Relaxed structures from a DFT study of the gas-phase oxidative addition RhCl3 + H2 → RhH2Cl3

They can include metastable forms and fragments. Learned potentials proposed many of the starting structures.

A free molecule (3 Cl, 2 H and 1 Rh atoms, singlet), relaxed in ωB97X-D3(BJ):
6
pbc="F F F"
Rh 0.304 0.261 0.304
Cl 2.278 -0.348 -0.595
Cl -1.271 1.274 1.559
Cl -0.409 -1.785 0.67
H -0.848 0.486 -0.729
H -0.054 0.113 -1.21

An intermediate (3 Cl, 2 H and 1 Rh atoms, singlet), relaxed in ωB97X-D3(BJ):
6
pbc="F F F"
Rh -0.185 0.348 0.261
Cl -0.001 0.72 2.412
Cl 1.966 0.235 -0.134
Cl -0.892 -1.716 0.449
H -0.671 0.539 -1.488
H -0.218 -0.125 -1.5
